Relaxed point defects in Ag4BeGe2S7 (Cc)

Each is one defect in a periodic cell, named by the atoms that it adds and removes. Nearby atoms may have rearranged, and its site needn't be the most stable one. Unless it was free, the lattice is the bulk crystal's, which may come from another functional.

One S vacancy (Ag24Be6Ge12S41, charge +2), loosely relaxed in r2SCAN:
83
Lattice="-0.7692 0 10.2696 8.6818 -9.8318 0.0386 8.6818 9.8318 0.0386" pbc="T T T"
Ag 8.614 -8.759 0.09
Ag 8.744 4.452 0.133
S 2.934 -2.022 0.291
S 11.671 -5.606 0.377
S 11.695 1.041 0.44
Ag 3.864 -4.266 0.969
Ag 12.544 -1.245 1.108
S 6.712 -7.409 1.365
S 6.878 -0.878 1.435
S 6.755 5.722 1.353
Be 7.301 -5.368 1.707
Ag 3.67 2.198 1.685
Be 7.287 7.789 1.691
S 10.466 -2.412 1.755
Be 7.406 1.172 1.774
S 10.561 4.273 1.825
S 1.614 0.985 1.931
Ge 10.893 -4.516 2.113
Ge 2.178 -1.119 2.133
Ge 10.951 2.15 2.155
S 5.718 -4.243 2.608
S 14.394 -1.005 2.704
S 5.858 2.304 2.663
S 9.034 -5.448 2.982
S 9.108 1.168 3.009
S 9.021 7.693 2.96
Ge 5.97 -2.062 3.115
Ge 14.594 1.208 3.1
Ge 5.986 4.536 3.085
S 3.921 -1.262 3.746
Ag 9.468 -1.305 3.742
S 12.601 -4.596 3.772
S 12.611 2.051 3.804
Ag 9.43 5.288 3.811
Ag 9.46 -7.752 4.173
Ag 4.589 1.084 4.503
Ag 4.634 -5.429 4.596
Ag 13.288 -2.27 4.686
S 7.21 -8.508 4.902
S 7.327 -1.932 4.896
S 7.3 4.624 4.9
Ag 8.347 -4.28 5.12
Ag 8.354 2.319 5.118
Ag 8.255 8.79 5.106
S 11.229 -1.135 5.491
S 11.239 5.454 5.507
S 2.718 2.249 5.708
Ag 3.517 -2.154 6.099
Ag 12.059 1.133 6.12
Ag 12.22 -5.18 6.24
S 6.328 -5.655 6.469
S 6.308 0.852 6.494
S 6.347 7.476 6.49
Ge 1.254 1.059 6.748
Be 6.722 -7.723 6.833
Be 6.964 5.468 6.827
Be 6.952 -1.235 6.87
S 1.377 -1.067 6.88
S 10.052 2.314 6.946
S 10.054 -4.255 6.969
Ge 10.49 -2.135 7.271
Ge 10.513 4.423 7.273
S 5.327 -2.297 7.756
S 13.866 1.006 7.794
S 5.396 4.313 7.811
S 8.468 -7.777 8.071
S 8.646 -1.166 8.125
Ge 6.075 2.245 8.148
S 8.644 5.363 8.118
Ge 5.533 -4.518 8.204
Ge 14.184 -1.175 8.248
S 12.18 -2.018 8.919
S 12.185 4.551 8.93
Ag 9.052 -5.401 8.975
Ag 9.166 1.208 8.995
Ag 8.969 7.726 8.971
Ag 12.908 2.256 9.823
Ag 4.195 5.558 9.847
S 6.908 -4.657 9.988
Ag 4.494 -1.602 9.991
S 6.873 8.554 9.996
S 7.079 2.046 10.069
Ag 7.937 -2.345 10.246

One S vacancy (Ag24Be6Ge12S41, charge -2), loosely relaxed in r2SCAN:
83
Lattice="-0.7692 0 10.2696 8.6818 -9.8318 0.0386 8.6818 9.8318 0.0386" pbc="T T T"
Ag 8.744 4.177 0.125
S 3.139 -2.071 0.186
S 11.518 1.018 0.356
S 11.608 -5.549 0.452
Ag 12.415 5.426 0.903
Ag 12.516 -1.202 1.159
Ag 3.922 2.071 1.224
S 6.684 -0.874 1.323
S 6.782 -7.505 1.401
S 6.724 5.609 1.468
S 10.37 -2.379 1.617
Be 7.264 -5.368 1.683
Be 7.254 1.217 1.728
Be 7.307 7.685 1.703
S 1.781 0.917 1.786
Ge 2.354 -1.18 2.023
S 10.472 4.232 1.967
Ge 10.814 -4.456 2.148
Ge 10.892 2.093 2.142
S 5.611 -4.345 2.564
S 14.414 -1.065 2.691
S 9.13 7.651 2.836
S 5.72 2.206 2.903
S 8.965 -5.395 3.016
Ge 5.872 -2.144 2.988
S 9.021 1.152 2.991
Ge 14.649 1.146 3.147
Ge 5.874 4.465 3.197
Ag 9.559 -1.256 3.677
S 12.516 -4.525 3.834
S 3.888 -1.352 3.765
S 12.595 1.942 3.795
Ag 9.509 -7.765 3.901
Ag 9.441 5.4 4.014
Ag 4.59 -5.524 4.656
S 7.433 -2.162 4.654
Ag 13.378 -2.259 4.773
S 7.349 -8.653 4.873
Ag 8.667 2.656 4.908
S 7.218 4.683 4.998
Ag 8.749 8.856 5.018
Ag 4.841 0.92 5.06
Ag 8.133 -4.588 5.337
S 11.262 -1.138 5.484
S 2.685 2.17 5.514
S 11.269 5.497 5.729
Ag 12.033 1.156 6.269
Ag 3.518 4.431 6.284
S 6.266 -5.862 6.517
Be 7.141 -1.371 6.496
S 6.487 7.555 6.501
Be 6.908 -7.825 6.797
Ag 3.87 -2.491 6.781
S 1.614 -0.975 6.912
S 10.041 -4.294 6.997
S 9.931 2.281 6.98
Be 6.824 5.514 6.982
S 5.441 -0.635 7.053
Ge 10.496 -2.181 7.243
Ge 1.916 1.169 7.32
Ge 10.467 4.369 7.454
S 13.985 0.966 7.795
Ge 5.615 2.287 7.937
S 8.581 -1.212 7.962
S 5.27 4.654 7.979
S 8.622 -7.801 8.069
Ge 5.323 -4.373 8.127
Ge 14.22 -1.217 8.244
S 8.608 5.366 8.239
S 12.148 -1.914 8.911
S 3.446 1.633 8.924
Ag 9.085 7.84 8.905
Ag 8.971 -5.414 9.038
Ag 8.782 1.214 9.016
S 12.117 4.215 9.004
Ag 4.399 -0.765 9.445
Ag 12.969 1.939 9.941
S 6.792 -4.708 10.003
Ag 12.784 -4.157 10.044
S 6.896 8.433 10.002
Ag 7.675 -2.329 10.134
S 6.712 2.021 10.109
Ag 7.994 -8.909 10.258

One S vacancy (Ag24Be6Ge12S41, charge +1, atomic moments summing to 0.7 μB), loosely relaxed in r2SCAN:
83
Lattice="-0.7692 0 10.2696 8.6818 -9.8318 0.0386 8.6818 9.8318 0.0386" pbc="T T T"
Ag 8.646 -8.778 0.06
Ag 8.665 4.348 0.106
S 2.949 -1.978 0.26
S 11.705 -5.58 0.374
S 11.662 1.05 0.439
Ag 3.844 -4.241 0.956
Ag 12.532 -1.224 1.096
S 6.739 -7.413 1.354
S 6.865 -0.825 1.429
S 6.734 5.722 1.364
Ag 3.735 2.119 1.485
Be 7.314 -5.352 1.684
Be 7.435 1.268 1.711
Be 7.293 7.778 1.688
S 10.467 -2.399 1.787
S 10.535 4.28 1.785
S 1.648 1.006 1.892
Ge 10.916 -4.504 2.117
Ge 2.201 -1.098 2.111
Ge 10.924 2.161 2.159
S 5.727 -4.227 2.576
S 14.394 -0.999 2.69
S 5.827 2.309 2.661
S 9.047 -5.462 2.957
S 9.042 7.722 2.952
Ge 5.988 -2.039 3.092
S 9.08 1.235 3.058
Ge 14.599 1.211 3.084
Ge 5.976 4.525 3.094
S 3.942 -1.206 3.713
S 12.594 -4.602 3.79
Ag 9.458 -1.217 3.774
S 12.615 2.062 3.793
Ag 9.45 5.305 3.791
Ag 9.474 -7.78 4.166
Ag 4.626 -5.407 4.575
Ag 13.325 -2.289 4.704
Ag 4.735 1.048 4.68
S 7.223 -8.52 4.886
S 7.321 -1.973 4.892
S 7.319 4.66 4.886
Ag 8.344 -4.312 5.119
Ag 8.269 8.776 5.141
Ag 8.196 2.275 5.243
S 11.252 -1.154 5.505
S 11.232 5.48 5.518
S 2.743 2.241 5.677
Ag 3.532 -2.118 6.065
Ag 12.057 1.136 6.122
Ag 12.26 -5.188 6.299
S 6.324 -5.657 6.459
S 6.367 7.44 6.52
S 6.387 0.873 6.586
Be 6.728 -7.72 6.827
Be 6.946 -1.158 6.832
Ge 1.313 1.079 6.764
S 10.06 -4.268 6.948
S 1.419 -1.043 6.91
Be 6.93 5.371 6.866
S 10.047 2.326 6.954
Ge 10.501 -2.152 7.287
Ge 10.508 4.432 7.282
S 5.325 -2.27 7.741
S 13.877 1.004 7.799
S 5.42 4.227 7.806
S 8.481 -7.768 8.045
S 8.65 -1.195 8.129
S 8.65 5.369 8.144
Ge 5.537 -4.486 8.19
Ge 14.184 -1.193 8.248
Ge 5.488 1.986 8.399
S 12.189 -2.044 8.935
S 12.204 4.556 8.932
Ag 9.103 -5.399 8.974
Ag 9.141 1.185 8.99
Ag 8.972 7.736 8.959
Ag 4.27 5.433 9.726
Ag 12.89 2.248 9.841
Ag 4.493 -1.408 9.936
S 6.931 -4.65 9.96
S 6.874 8.555 9.998
S 7.059 1.982 10.062
Ag 7.919 -2.313 10.284

One S vacancy (Ag24Be6Ge12S41, charge -1, atomic moments summing to 0.7 μB), loosely relaxed in r2SCAN:
83
Lattice="-0.7692 0 10.2696 8.6818 -9.8318 0.0386 8.6818 9.8318 0.0386" pbc="T T T"
Ag 8.705 4.232 0.125
S 3.097 -2.106 0.234
S 11.539 1.044 0.312
S 11.603 -5.548 0.444
Ag 12.461 5.402 0.915
Ag 12.524 -1.178 1.095
S 6.672 -0.889 1.333
Ag 3.87 2.108 1.331
S 6.808 -7.487 1.404
S 6.727 5.616 1.413
Be 7.262 -5.342 1.656
S 10.391 -2.351 1.669
Be 7.282 1.168 1.719
Be 7.309 7.686 1.685
S 1.772 0.917 1.846
S 10.474 4.219 1.933
Ge 10.837 -4.437 2.146
Ge 2.306 -1.19 2.056
Ge 10.911 2.083 2.115
S 5.635 -4.332 2.59
S 14.408 -1.064 2.664
S 5.77 2.226 2.851
S 9.097 7.66 2.881
S 8.966 -5.344 2.999
Ge 5.865 -2.134 3.017
S 9.048 1.112 2.957
Ge 14.663 1.142 3.142
Ge 5.911 4.481 3.164
Ag 9.478 -1.309 3.747
S 12.545 -4.548 3.82
S 3.857 -1.419 3.794
S 12.606 1.942 3.778
Ag 9.467 -7.688 3.919
Ag 9.528 5.406 3.999
Ag 4.576 -5.536 4.671
Ag 4.591 0.886 4.729
Ag 13.381 -2.255 4.753
S 7.338 -2.129 4.758
Ag 8.678 2.652 4.84
S 7.351 -8.659 4.885
S 7.27 4.688 4.946
Ag 8.683 8.806 5.121
Ag 8.134 -4.578 5.327
S 11.248 -1.16 5.486
S 2.636 2.236 5.539
S 11.319 5.565 5.753
Ag 12.051 1.139 6.233
Ag 12.168 -5.314 6.311
S 6.274 -5.852 6.53
S 6.478 7.491 6.502
Be 7.127 -1.195 6.557
Be 6.897 -7.833 6.803
Ag 3.982 -2.417 6.94
S 1.698 -1.002 6.912
S 9.955 2.305 6.914
Be 6.879 5.437 6.943
S 10.005 -4.287 7.023
S 5.437 -0.325 7.09
Ge 10.48 -2.178 7.252
Ge 1.901 1.159 7.305
Ge 10.5 4.38 7.427
S 13.98 0.939 7.785
S 5.319 4.484 7.878
S 8.579 -1.177 8.012
S 8.615 -7.843 8.081
Ge 5.325 -4.378 8.101
Ge 5.507 2.092 8.111
Ge 14.23 -1.244 8.241
S 8.634 5.355 8.222
S 12.174 -2.011 8.904
Ag 8.827 1.289 8.95
Ag 9.101 7.834 8.877
Ag 8.949 -5.481 9.049
S 3.368 1.624 8.998
S 12.16 4.234 8.992
Ag 4.309 -0.809 9.537
Ag 13.019 1.94 9.932
Ag 4.151 5.535 9.885
S 6.777 -4.659 9.958
S 6.923 8.432 9.991
S 6.751 2.001 10.098
Ag 7.739 -2.337 10.183
Ag 7.977 -8.882 10.304

One Ag vacancy (Ag23Be6Ge12S42, charge -1), loosely relaxed in r2SCAN:
83
Lattice="-0.7692 0 10.2696 8.6818 -9.8318 0.0386 8.6818 9.8318 0.0386" pbc="T T T"
Ag 8.824 -8.821 0.097
Ag 8.643 -2.234 0.064
Ag 8.607 4.307 0.067
S 2.97 -2.21 0.36
S 11.627 1.078 0.399
S 11.7 -5.739 0.548
Ag 12.546 -1.185 1.078
Ag 12.536 5.371 1.096
S 6.766 -7.424 1.371
S 6.723 -0.848 1.373
S 6.728 5.708 1.379
Be 7.314 -5.345 1.718
S 2.047 1.046 1.684
Be 7.224 1.257 1.708
Be 7.302 7.767 1.709
S 10.483 -2.383 1.781
S 10.443 4.234 1.808
Ge 10.91 -4.506 2.134
Ge 2.223 -1.071 2.071
Ge 10.867 2.125 2.154
S 5.583 2.316 2.493
S 5.721 -4.264 2.646
S 14.396 -0.986 2.694
S 9.008 -5.362 3.019
S 8.988 1.191 2.98
S 9.037 7.792 2.965
Ge 5.915 -2.047 3.088
Ge 14.621 1.224 3.124
Ge 5.911 4.445 3.065
Ag 9.491 -7.849 3.679
S 12.605 -4.506 3.808
S 3.905 -1.259 3.772
Ag 9.449 -1.235 3.774
S 12.59 2.026 3.797
Ag 9.43 5.384 3.813
Ag 4.672 1.13 4.542
Ag 4.647 -5.488 4.675
Ag 13.328 -2.211 4.728
S 7.325 -8.462 4.854
S 7.293 -1.937 4.875
S 7.288 4.611 4.866
Ag 8.315 -4.271 5.206
Ag 8.252 2.251 5.195
Ag 8.326 8.855 5.172
S 11.234 -1.107 5.531
S 2.562 2.162 5.46
S 11.249 5.464 5.527
Ag 3.458 4.421 6.148
Ag 3.484 -2.111 6.181
Ag 12.153 1.153 6.206
S 6.375 -5.681 6.524
S 6.317 0.87 6.517
S 6.392 7.43 6.522
Be 6.936 -7.759 6.843
Be 6.895 -1.194 6.839
Be 6.903 5.337 6.835
S 1.409 -0.955 6.927
S 10.078 2.311 6.948
S 10.069 -4.266 7.014
Ge 10.5 -2.148 7.298
Ge 1.869 1.161 7.267
Ge 10.502 4.423 7.288
S 5.329 -2.274 7.81
S 14.014 0.995 7.814
S 5.312 4.285 7.784
S 8.646 -7.746 8.107
S 8.627 -1.197 8.118
S 8.629 5.352 8.128
Ge 5.563 -4.484 8.237
Ge 5.485 2.068 8.232
Ge 14.243 -1.211 8.269
S 12.22 -2.041 8.936
S 12.211 4.54 8.939
Ag 9.043 1.203 8.959
S 3.458 1.375 8.973
Ag 9.056 7.758 8.977
Ag 9.172 -5.396 9.111
Ag 4.188 -0.944 9.779
Ag 12.93 2.215 9.853
Ag 4.13 5.431 9.854
S 6.945 -4.617 10.013
S 6.896 1.94 9.99
S 6.917 8.545 10.025

One Be vacancy (Ag24Be5Ge12S42, charge -2), relaxed in r2SCAN:
83
Lattice="-0.7692 0 10.2696 8.6818 -9.8318 0.0386 8.6818 9.8318 0.0386" pbc="T T T"
Ag 8.729 -8.827 0.049
Ag 8.62 4.069 0.043
Ag 8.535 -2.179 0.092
S 2.97 -2.208 0.346
S 11.656 -5.49 0.416
S 11.624 1.105 0.4
Ag 12.528 -1.133 1.098
Ag 4.006 2.101 1.055
Ag 12.543 5.361 1.095
S 6.797 -7.456 1.37
S 6.738 -0.926 1.444
S 6.741 5.71 1.422
Be 7.282 -5.377 1.713
S 1.864 0.956 1.739
Be 7.297 7.745 1.712
S 10.437 -2.304 1.781
S 10.459 4.214 1.776
Ge 10.894 -4.398 2.141
Ge 2.249 -1.163 2.117
Ge 10.859 2.091 2.21
S 5.835 2.395 2.645
S 5.691 -4.386 2.695
S 14.411 -0.983 2.691
S 9.024 -5.363 2.973
Ge 5.946 -2.151 3.034
S 9.089 1.197 3.048
S 9.038 7.756 2.978
Ge 14.656 1.218 3.147
Ge 5.865 4.506 3.127
Ag 9.477 -7.778 3.769
S 12.548 -4.391 3.812
S 3.921 -1.298 3.756
Ag 9.411 -1.168 3.796
S 12.663 2.023 3.81
Ag 9.433 5.305 3.77
Ag 4.642 1.151 4.464
Ag 4.622 -5.521 4.76
Ag 13.329 -2.101 4.755
S 7.346 -8.5 4.89
S 7.285 -2.015 4.873
S 7.287 4.69 4.893
Ag 8.327 -4.304 5.178
Ag 8.311 2.312 5.152
Ag 8.336 8.81 5.175
S 2.574 2.152 5.47
S 11.216 5.45 5.529
S 11.207 -1.08 5.557
Ag 12.101 -5.386 6.13
Ag 3.492 -2.137 6.155
Ag 12.151 1.185 6.196
S 6.343 0.847 6.378
S 6.395 -5.695 6.541
S 6.385 7.461 6.534
Be 6.914 -1.199 6.803
Be 6.898 5.367 6.84
Be 6.929 -7.772 6.858
S 1.411 -0.989 6.925
S 10.06 -4.241 7
S 10.068 2.303 6.996
Ge 10.477 -2.121 7.319
Ge 1.863 1.126 7.256
Ge 10.473 4.418 7.299
S 5.29 4.297 7.692
S 5.331 -2.278 7.784
S 14.006 1.009 7.833
S 8.651 -7.767 8.115
S 8.613 -1.176 8.143
Ge 5.625 2.078 8.116
Ge 5.553 -4.479 8.231
S 8.604 5.337 8.16
Ge 14.22 -1.199 8.28
S 3.545 1.288 8.827
S 12.207 4.552 8.93
Ag 9.055 -5.379 9.011
S 12.212 -2.036 8.959
Ag 8.953 1.297 9.037
Ag 9.048 7.735 8.974
Ag 4.309 5.43 9.802
Ag 4.278 -0.996 9.872
Ag 12.912 2.239 9.88
S 6.906 -4.614 10.025
S 6.731 1.842 9.958
S 6.911 8.518 10.023

One Be vacancy (Ag24Be5Ge12S42, charge -1, atomic moments summing to 0.8 μB), relaxed in r2SCAN:
83
Lattice="-0.7692 0 10.2696 8.6818 -9.8318 0.0386 8.6818 9.8318 0.0386" pbc="T T T"
Ag 8.721 -8.823 0.049
Ag 8.529 -2.183 0.092
S 2.97 -2.21 0.347
S 11.662 -5.475 0.43
S 11.608 1.103 0.391
Ag 4.005 2.099 1.038
Ag 12.543 -1.126 1.082
Ag 12.527 5.362 1.095
S 6.798 -7.45 1.369
S 6.747 5.705 1.418
S 6.746 -0.921 1.451
Be 7.28 -5.37 1.714
S 1.862 0.961 1.734
Be 7.296 7.745 1.708
S 10.441 -2.286 1.769
S 10.444 4.208 1.788
Ge 2.252 -1.159 2.119
Ge 10.893 -4.388 2.16
Ge 10.889 2.092 2.215
S 5.82 2.401 2.646
S 5.682 -4.383 2.694
S 14.408 -0.984 2.691
S 9.022 -5.349 2.986
Ge 5.944 -2.149 3.038
S 9.085 1.196 3.028
S 9.04 7.757 2.977
Ge 14.66 1.217 3.14
Ge 5.872 4.516 3.129
Ag 9.479 -7.773 3.764
S 12.553 -4.386 3.815
S 3.919 -1.294 3.759
Ag 9.42 -1.162 3.78
S 12.662 2.024 3.816
Ag 9.436 5.317 3.773
Ag 4.641 1.148 4.476
Ag 4.625 -5.517 4.767
Ag 13.331 -2.097 4.764
S 7.343 -8.496 4.886
S 7.29 -2.007 4.872
S 7.29 4.683 4.895
Ag 8.311 2.3 5.134
Ag 8.326 -4.3 5.2
Ag 8.338 8.816 5.171
S 2.569 2.155 5.467
S 11.214 5.448 5.527
S 11.195 -1.088 5.556
Ag 12.097 -5.388 6.128
Ag 3.486 -2.137 6.16
Ag 12.14 1.173 6.2
S 6.344 0.847 6.38
S 6.396 -5.693 6.54
S 6.39 7.462 6.53
Be 6.91 -1.2 6.807
Be 6.894 5.368 6.842
Be 6.923 -7.773 6.855
S 1.406 -0.993 6.922
S 10.063 -4.246 7.013
S 10.056 2.299 6.983
Ge 10.474 -2.123 7.332
Ge 1.861 1.124 7.253
Ge 10.476 4.417 7.301
S 5.285 4.298 7.691
S 5.326 -2.279 7.789
S 14 1.006 7.83
S 8.648 -7.774 8.114
S 8.611 -1.174 8.149
Ge 5.627 2.082 8.117
Ge 5.555 -4.48 8.233
S 8.607 5.335 8.16
Ge 14.227 -1.2 8.279
S 3.549 1.279 8.82
S 12.207 4.537 8.931
Ag 9.069 -5.407 9.014
S 12.217 -2.039 8.953
Ag 8.946 1.293 9.019
Ag 9.055 7.728 8.973
Ag 4.318 5.43 9.802
Ag 4.285 -0.996 9.886
Ag 12.916 2.222 9.889
S 6.912 -4.618 10.024
S 6.728 1.844 9.962
S 6.916 8.517 10.022
Ag 7.864 4.065 10.295

One Ge vacancy (Ag24Be6Ge11S42, charge -4), relaxed in r2SCAN:
83
Lattice="-0.7692 0 10.2696 8.6818 -9.8318 0.0386 8.6818 9.8318 0.0386" pbc="T T T"
Ag 8.846 -8.919 0.04
Ag 8.571 -2.135 0.067
S 3.173 -2.074 0.312
S 11.408 1.055 0.318
S 11.717 -5.478 0.424
Ag 4.121 2.012 0.888
Ag 12.391 5.388 1.031
Ag 12.496 -1.087 1.059
S 6.742 -7.475 1.33
S 6.667 5.709 1.441
S 6.763 -0.846 1.484
S 10.301 4.212 1.632
Be 7.294 -5.385 1.658
Be 7.281 7.721 1.687
S 10.446 -2.315 1.834
S 1.904 0.978 1.776
Be 7.427 1.342 1.903
Ge 2.32 -1.147 2.088
Ge 10.759 2.129 2.1
Ge 10.941 -4.42 2.156
S 5.658 -4.373 2.561
S 14.378 -0.997 2.661
S 5.689 2.313 2.818
S 9.031 -5.416 2.909
S 9.082 7.719 2.878
Ge 5.942 -2.163 3.07
Ge 14.566 1.216 3.095
Ge 5.905 4.515 3.168
S 9.043 1.314 3.268
S 12.544 2.025 3.73
Ag 9.394 -7.859 3.786
S 3.923 -1.31 3.787
Ag 9.356 -1.148 3.833
Ag 9.531 5.26 3.755
S 12.526 -4.572 3.903
Ag 4.644 -5.516 4.64
Ag 13.33 -2.279 4.705
S 7.334 -2.252 4.84
S 7.217 -8.456 4.859
S 7.362 4.718 4.876
Ag 8.484 8.987 4.949
Ag 4.626 1.063 4.975
Ag 8.448 -4.52 5.215
S 11.251 -1.137 5.516
S 2.461 2.202 5.489
S 11.307 5.524 5.504
Ag 7.853 2.294 5.635
Ag 12.057 1.165 6.136
Ag 3.508 -2.015 6.327
S 6.461 7.641 6.435
S 6.347 -5.702 6.514
S 6.349 0.626 6.639
Ag 3.705 4.139 6.566
Be 6.993 -1.236 6.672
Be 6.907 5.581 6.825
Be 6.828 -7.752 6.873
S 10.232 -4.322 6.948
S 1.345 -0.928 6.865
S 10.07 2.38 6.996
Ge 10.54 -2.179 7.304
Ge 1.837 1.17 7.349
Ge 10.537 4.491 7.271
S 5.419 -2.294 7.829
S 13.913 1.015 7.824
S 5.72 4.369 7.819
S 8.529 -7.773 8.104
S 8.693 -1.224 8.097
S 8.752 5.5 8.122
Ge 5.573 -4.476 8.244
Ge 14.227 -1.187 8.234
S 3.499 1.526 8.697
Ag 8.549 1.378 8.755
S 12.238 -2.028 8.938
S 12.255 4.497 8.929
Ag 9.145 -5.413 8.96
Ag 9.171 7.874 9.049
Ag 4.36 5.296 9.626
Ag 4.414 -0.549 9.714
Ag 12.776 2.137 9.934
Ag 7.648 3.991 9.865
S 6.978 -4.621 10.008
S 6.916 8.475 9.989
S 6.646 1.758 10.255

One Ge vacancy (Ag24Be6Ge11S42, charge -3, atomic moments summing to 0.8 μB), loosely relaxed in r2SCAN:
83
Lattice="-0.7692 0 10.2696 8.6818 -9.8318 0.0386 8.6818 9.8318 0.0386" pbc="T T T"
Ag 8.781 -8.864 0.056
Ag 8.637 -2.209 0.056
S 11.46 1.056 0.298
S 11.683 -5.502 0.435
S 3.112 -2.109 0.363
Ag 4.016 1.982 0.883
Ag 12.52 -1.081 1.102
Ag 12.339 5.326 1.084
S 6.739 -7.443 1.324
S 6.792 -0.866 1.466
S 6.663 5.73 1.493
Be 7.282 -5.361 1.644
S 10.21 4.175 1.561
Be 7.278 7.749 1.725
S 10.477 -2.325 1.817
S 1.842 0.981 1.817
Be 7.419 1.292 1.855
Ge 2.278 -1.137 2.127
Ge 10.764 2.119 2.066
Ge 10.927 -4.436 2.17
S 5.647 -4.33 2.531
S 14.391 -0.962 2.692
S 5.693 2.311 2.743
S 8.998 -5.368 2.92
S 9.063 7.72 2.935
Ge 5.952 -2.139 3.085
Ge 14.576 1.255 3.101
S 9.056 1.232 3.197
Ge 5.894 4.504 3.19
S 12.547 2.065 3.712
Ag 9.439 5.214 3.711
Ag 9.426 -7.733 3.842
S 3.947 -1.256 3.785
Ag 9.389 -1.239 3.836
S 12.505 -4.627 3.904
Ag 4.68 -5.476 4.637
Ag 13.281 -2.315 4.657
S 7.333 -2.27 4.848
S 7.239 -8.424 4.857
Ag 4.693 1.068 4.924
S 7.302 4.663 4.945
Ag 8.425 8.982 5.024
Ag 8.506 -4.524 5.275
Ag 7.995 2.155 5.442
S 11.268 5.486 5.438
S 11.266 -1.106 5.509
S 2.499 2.173 5.534
Ag 12.105 1.189 6.141
Ag 3.494 -2.078 6.241
S 6.439 7.668 6.408
S 6.363 -5.672 6.506
S 6.407 0.674 6.606
Be 6.966 -1.22 6.667
Ag 3.773 3.856 6.822
Be 6.912 5.639 6.84
Be 6.853 -7.729 6.864
S 10.366 -4.353 6.939
S 1.353 -0.97 6.874
S 10.078 2.363 6.983
Ge 10.556 4.474 7.238
Ge 10.566 -2.192 7.271
Ge 1.838 1.119 7.374
S 5.386 -2.262 7.804
S 13.94 1.054 7.823
S 8.548 -7.775 8.107
S 8.685 -1.303 8.071
S 5.674 4.637 8.052
S 8.766 5.519 8.088
Ge 5.575 -4.438 8.219
Ge 14.249 -1.147 8.231
Ag 8.63 1.247 8.743
S 3.528 1.46 8.709
Ag 9.147 -5.391 8.915
S 12.222 -1.905 8.923
S 12.244 4.554 8.902
Ag 9.146 7.905 9.06
Ag 7.649 3.86 9.592
Ag 4.311 -0.606 9.839
Ag 12.888 -4.227 9.873
Ag 12.8 2.207 9.902
S 6.978 -4.628 9.978
S 6.909 8.496 10.004
S 6.705 1.739 10.178

One interstitial S atom (Ag24Be6Ge12S43, charge -2), relaxed in r2SCAN:
85
Lattice="-0.7692 0 10.2696 8.6818 -9.8318 0.0386 8.6818 9.8318 0.0386" pbc="T T T"
Ag 8.548 -2.223 0.112
Ag 8.618 -8.728 0.169
S 2.821 -2.182 0.319
S 11.605 -5.506 0.52
S 11.799 0.795 0.453
Ag 4.217 -4.15 0.82
Ag 3.933 2.054 1.032
Ag 12.516 -1.55 1.272
S 6.725 -7.341 1.419
S 6.728 -0.961 1.499
S 11.013 4.116 1.486
S 5.695 6.462 1.619
Be 7.305 -5.339 1.741
S 7.841 4.246 1.65
Be 7.163 7.926 1.723
S 1.796 0.933 1.815
Be 7.556 2.255 1.75
S 10.305 -2.393 1.922
Ge 2.143 -1.196 2.145
Ge 11.099 2.048 2.102
Ge 10.88 -4.469 2.317
S 5.718 -4.353 2.733
S 5.683 2.256 2.74
S 14.428 -0.74 2.845
S 9.128 1.28 2.891
Ge 5.999 4.563 2.948
S 8.975 -5.423 3.048
S 8.932 7.686 2.961
Ge 5.912 -2.143 3.111
Ge 14.676 1.389 3.271
Ag 9.59 5.195 3.371
S 3.849 -1.352 3.768
Ag 9.294 -1.095 3.841
Ag 9.546 -7.772 3.876
S 12.472 -4.702 3.943
S 12.614 2.077 3.905
Ag 13.229 -2.31 4.652
Ag 4.657 0.965 4.659
Ag 4.64 -5.426 4.796
S 7.242 -2 4.94
Ag 8.586 2.708 4.887
S 7.227 4.789 4.893
S 7.403 -8.419 4.993
Ag 8.317 -4.284 5.194
Ag 8.204 8.771 5.167
S 11.133 5.443 5.357
S 11.18 -1.116 5.507
S 2.625 2.108 5.587
Ag 3.423 -2.202 6.177
Ag 12.136 1.084 6.24
Ag 3.453 4.376 6.327
S 6.423 -5.693 6.541
S 6.391 0.833 6.498
S 6.286 7.427 6.544
Be 6.853 5.334 6.836
Be 6.97 -7.749 6.92
Be 6.885 -1.202 6.87
S 1.344 -1.012 6.91
S 10.041 2.297 6.896
S 10.051 -4.277 6.999
Ge 10.488 4.423 7.164
Ge 10.491 -2.158 7.292
Ge 1.842 1.074 7.326
S 5.281 -2.302 7.783
S 14.001 1.018 7.821
S 5.369 4.176 7.852
S 8.644 5.367 8.035
S 8.668 -7.77 8.21
Ge 5.565 -4.5 8.219
S 8.612 -1.259 8.152
Ge 5.61 1.951 8.248
Ge 14.163 -1.195 8.283
S 12.219 4.485 8.82
S 12.151 -2.038 8.922
S 3.561 1.14 8.934
Ag 8.915 7.746 8.932
Ag 9.26 1.092 8.964
Ag 9.093 -5.352 9.056
Ag 4.363 5.222 9.807
Ag 12.908 2.188 9.87
Ag 8.549 3.724 9.882
S 6.906 -4.62 10.017
Ag 4.295 -1.259 9.955
S 6.942 1.485 9.958
S 6.855 8.604 10.031
